Relaxed structures from a DFT study of these cases:
- a parallel bilayer of WSe2 in AbA BcB stacking; at +2% biaxial strain, sites lettered from the bottom, anions in capitals
- a parallel bilayer of WSe2 midway between AbA BcB and AbA CaC stacking; at +2% biaxial strain, sites lettered from the bottom, anions in capitals
- a parallel bilayer of WSe2 in AbA AbA stacking; at +2% biaxial strain, sites lettered from the bottom, anions in capitals
- a parallel bilayer of WSe2 sliding from AbA BcB to AbA CaC stacking; at +2% biaxial strain, sites lettered from the bottom, anions in capitals
- a parallel bilayer of WSe2 with its upper layer shifted 1/6 of the cell's long diagonal from AbA AbA stacking; at +2% biaxial strain, sites lettered from the bottom, anions in capitals
- a parallel bilayer of WSe2 with its upper layer shifted 5/12 of the cell's long diagonal from AbA AbA stacking; at +2% biaxial strain, sites lettered from the bottom, anions in capitals

They can include metastable forms, forms that only their symmetry keeps from distorting, and reference structures, such as a clean host or a free molecule. Many lattices were held, and may come from another functional.

A free-standing sheet (2 Se and 1 W atoms), relaxed in r2SCAN+rVV10:
3
Lattice="2.9178 -1.6846 0 2.9178 1.6846 0 0 0 18" pbc="T T F"
Se 0 0 7.356
W 1.945 0 9
Se 0 0 10.644

A free-standing sheet (4 Se and 2 W atoms), relaxed in r2SCAN+rVV10:
6
Lattice="2.9178 -1.6846 0 2.9178 1.6846 0 0 0 24" pbc="T T F"
Se 0 0 6.771
W 1.945 0 8.415
Se 0 0 10.059
Se 0 0 13.941
W 1.945 0 15.585
Se 0 0 17.229

A free-standing sheet (4 Se and 2 W atoms), relaxed in r2SCAN+rVV10 with the layers' lateral shift held:
6
Lattice="2.9178 -1.6846 0 2.9178 1.6846 0 0 0 24" pbc="T T F"
Se 0.003 0 6.902
W 1.946 0 8.546
Se 5.833 0 10.191
Se 0.976 0 13.809
W 2.917 0 15.454
Se 0.97 0 17.098

A free-standing sheet (4 Se and 2 W atoms), relaxed in r2SCAN+rVV10:
6
Lattice="2.9178 -1.6846 0 2.9178 1.6846 0 0 0 24" pbc="T T F"
Se 0 0 7.085
W 1.945 0 8.729
Se 0 0 10.374
Se 1.945 0 13.627
W 3.89 0 15.271
Se 1.945 0 16.915

A free-standing sheet (4 Se and 2 W atoms), relaxed in r2SCAN+rVV10 with the layers' lateral shift held:
6
Lattice="2.9178 -1.6846 0 2.9178 1.6846 0 0 0 24" pbc="T T F"
Se 5.834 0 7.056
W 1.945 0 8.7
Se 0.001 0 10.345
Se 2.43 0 13.656
W 4.377 0 15.3
Se 2.433 0 16.944

A free-standing sheet (4 Se and 2 W atoms), relaxed in r2SCAN+rVV10 with the layers' lateral shift held:
6
Lattice="2.9178 -1.6846 0 2.9178 1.6846 0 0 0 24" pbc="T T F"
Se 0 0 7.032
W 1.945 0 8.675
Se 0 0 10.32
Se 2.918 0 13.68
W 4.863 0 15.325
Se 2.918 0 16.968

A free-standing sheet (2 Se and 1 W atoms), relaxed in r2SCAN+rVV10:
3
Lattice="2.8974 -1.6846 0 2.8974 1.6846 0 0 0 18" pbc="T T F"
Se 5.794 0 7.352
W 1.933 0 9
Se 5.794 0 10.648

A free-standing sheet (2 Se and 1 W atoms), relaxed in r2SCAN+rVV10:
3
Lattice="2.9383 -1.6846 0 2.9383 1.6846 0 0 0 18" pbc="T T F"
Se 0.001 0 7.36
W 1.957 0 9
Se 0.001 0 10.64

A free-standing sheet (2 Se and 1 W atoms), relaxed in rev-vdW-DF2:
3
Lattice="2.9141 -1.6825 0 2.9141 1.6825 0 0 0 18" pbc="T T F"
Se 0 0 7.338
W 1.943 0 9
Se 0 0 10.662

A free-standing sheet (4 Se and 2 W atoms), relaxed in rev-vdW-DF2:
6
Lattice="2.9141 -1.6825 0 2.9141 1.6825 0 0 0 24" pbc="T T F"
Se 0 0 6.776
W 1.943 0 8.438
Se 0 0 10.102
Se 0 0 13.898
W 1.943 0 15.562
Se 0 0 17.224

A free-standing sheet (4 Se and 2 W atoms), relaxed in rev-vdW-DF2 with the layers' lateral shift held:
6
Lattice="2.9141 -1.6825 0 2.9141 1.6825 0 0 0 24" pbc="T T F"
Se 0.003 0 6.904
W 1.943 0 8.567
Se 5.825 0 10.231
Se 0.975 0 13.77
W 2.914 0 15.433
Se 0.968 0 17.096

A free-standing sheet (4 Se and 2 W atoms), relaxed in rev-vdW-DF2:
6
Lattice="2.9141 -1.6825 0 2.9141 1.6825 0 0 0 24" pbc="T T F"
Se 0 0 7.099
W 1.943 0 8.761
Se 0 0 10.425
Se 1.943 0 13.576
W 3.885 0 15.239
Se 1.943 0 16.901

A free-standing sheet (4 Se and 2 W atoms), relaxed in rev-vdW-DF2 with the layers' lateral shift held:
6
Lattice="2.9141 -1.6825 0 2.9141 1.6825 0 0 0 24" pbc="T T F"
Se 5.826 0 7.064
W 1.943 0 8.726
Se 0.002 0 10.39
Se 2.427 0 13.61
W 4.371 0 15.273
Se 2.43 0 16.936

A free-standing sheet (4 Se and 2 W atoms), relaxed in rev-vdW-DF2 with the layers' lateral shift held:
6
Lattice="2.9141 -1.6825 0 2.9141 1.6825 0 0 0 24" pbc="T T F"
Se 0 0 7.038
W 1.943 0 8.7
Se 0 0 10.364
Se 2.914 0 13.636
W 4.857 0 15.3
Se 2.914 0 16.962

A free-standing sheet (2 Se and 1 W atoms), relaxed in rev-vdW-DF2:
3
Lattice="2.8937 -1.6825 0 2.8937 1.6825 0 0 0 18" pbc="T T F"
Se 5.787 0 7.334
W 1.931 0 9
Se 5.787 0 10.666

A free-standing sheet (2 Se and 1 W atoms), relaxed in rev-vdW-DF2:
3
Lattice="2.9345 -1.6825 0 2.9345 1.6825 0 0 0 18" pbc="T T F"
Se 0.001 0 7.342
W 1.955 0 9
Se 0.001 0 10.658

A free-standing sheet (2 Se and 1 W atoms), relaxed in optB86b-vdW:
3
Lattice="2.9121 -1.6813 0 2.9121 1.6813 0 0 0 18" pbc="T T F"
Se 0 0 7.337
W 1.941 0 9
Se 0 0 10.663

A free-standing sheet (4 Se and 2 W atoms), relaxed in optB86b-vdW:
6
Lattice="2.9121 -1.6813 0 2.9121 1.6813 0 0 0 24" pbc="T T F"
Se 0 0 6.772
W 1.941 0 8.435
Se 0 0 10.099
Se 0 0 13.901
W 1.941 0 15.565
Se 0 0 17.228

A free-standing sheet (4 Se and 2 W atoms), relaxed in optB86b-vdW with the layers' lateral shift held:
6
Lattice="2.9121 -1.6813 0 2.9121 1.6813 0 0 0 24" pbc="T T F"
Se 0.003 0 6.899
W 1.942 0 8.562
Se 5.821 0 10.226
Se 0.974 0 13.774
W 2.912 0 15.438
Se 0.968 0 17.101

A free-standing sheet (4 Se and 2 W atoms), relaxed in optB86b-vdW:
6
Lattice="2.9121 -1.6813 0 2.9121 1.6813 0 0 0 24" pbc="T T F"
Se 0 0 7.091
W 1.941 0 8.753
Se 0 0 10.418
Se 1.941 0 13.582
W 3.883 0 15.246
Se 1.941 0 16.909

A free-standing sheet (4 Se and 2 W atoms), relaxed in optB86b-vdW with the layers' lateral shift held:
6
Lattice="2.9121 -1.6813 0 2.9121 1.6813 0 0 0 24" pbc="T T F"
Se 5.823 0 7.057
W 1.941 0 8.72
Se 0.002 0 10.384
Se 2.425 0 13.616
W 4.368 0 15.28
Se 2.428 0 16.943

A free-standing sheet (4 Se and 2 W atoms), relaxed in optB86b-vdW with the layers' lateral shift held:
6
Lattice="2.9121 -1.6813 0 2.9121 1.6813 0 0 0 24" pbc="T T F"
Se 0 0 7.031
W 1.941 0 8.693
Se 0 0 10.358
Se 2.912 0 13.642
W 4.854 0 15.307
Se 2.912 0 16.969

A free-standing sheet (2 Se and 1 W atoms), relaxed in optB86b-vdW:
3
Lattice="2.8917 -1.6813 0 2.8917 1.6813 0 0 0 18" pbc="T T F"
Se 5.783 0 7.333
W 1.93 0 9
Se 5.783 0 10.667

A free-standing sheet (2 Se and 1 W atoms), relaxed in optB86b-vdW:
3
Lattice="2.9325 -1.6813 0 2.9325 1.6813 0 0 0 18" pbc="T T F"
Se 0.001 0 7.342
W 1.953 0 9
Se 0.001 0 10.658

A free-standing sheet (2 Se and 1 W atoms), relaxed in LDA:
3
Lattice="2.873 -1.6587 0 2.873 1.6587 0 0 0 18" pbc="T T F"
Se 0 0 7.354
W 1.915 0 9
Se 0 0 10.646

A free-standing sheet (4 Se and 2 W atoms), relaxed in LDA:
6
Lattice="2.873 -1.6587 0 2.873 1.6587 0 0 0 24" pbc="T T F"
Se 0 0 6.802
W 1.915 0 8.448
Se 0 0 10.095
Se 0 0 13.905
W 1.915 0 15.552
Se 0 0 17.198

A free-standing sheet (4 Se and 2 W atoms), relaxed in LDA with the layers' lateral shift held:
6
Lattice="2.873 -1.6587 0 2.873 1.6587 0 0 0 24" pbc="T T F"
Se 0.003 0 6.953
W 1.916 0 8.599
Se 5.743 0 10.246
Se 0.96 0 13.754
W 2.873 0 15.401
Se 0.955 0 17.047

A free-standing sheet (4 Se and 2 W atoms), relaxed in LDA:
6
Lattice="2.873 -1.6587 0 2.873 1.6587 0 0 0 24" pbc="T T F"
Se 0 0 7.189
W 1.915 0 8.834
Se 0 0 10.482
Se 1.915 0 13.518
W 3.831 0 15.165
Se 1.915 0 16.812

A free-standing sheet (4 Se and 2 W atoms), relaxed in LDA with the layers' lateral shift held:
6
Lattice="2.873 -1.6587 0 2.873 1.6587 0 0 0 24" pbc="T T F"
Se 5.744 0 7.147
W 1.915 0 8.792
Se 0.002 0 10.44
Se 2.393 0 13.56
W 4.31 0 15.207
Se 2.395 0 16.853

A free-standing sheet (4 Se and 2 W atoms), relaxed in LDA with the layers' lateral shift held:
6
Lattice="2.873 -1.6587 0 2.873 1.6587 0 0 0 24" pbc="T T F"
Se 0 0 7.115
W 1.915 0 8.761
Se 0 0 10.408
Se 2.873 0 13.592
W 4.788 0 15.239
Se 2.873 0 16.885

A free-standing sheet (2 Se and 1 W atoms), relaxed in LDA:
3
Lattice="2.8529 -1.6587 0 2.8529 1.6587 0 0 0 18" pbc="T T F"
Se 5.705 0 7.35
W 1.904 0 9
Se 5.705 0 10.65

A free-standing sheet (2 Se and 1 W atoms), relaxed in LDA:
3
Lattice="2.8931 -1.6587 0 2.8931 1.6587 0 0 0 18" pbc="T T F"
Se 0.001 0 7.359
W 1.927 0 9
Se 0.001 0 10.641

A free-standing sheet (4 Se and 2 W atoms), relaxed in r2SCAN+rVV10 with the layers' lateral shift held:
6
Lattice="2.9178 -1.6846 0 2.9178 1.6846 0 0 0 24" pbc="T T F"
Se 2.918 1.681 6.974
W 1.945 0 8.618
Se 2.918 -1.681 10.263
Se 2.918 0.417 13.737
W 4.863 0.422 15.382
Se 2.918 0.424 17.026
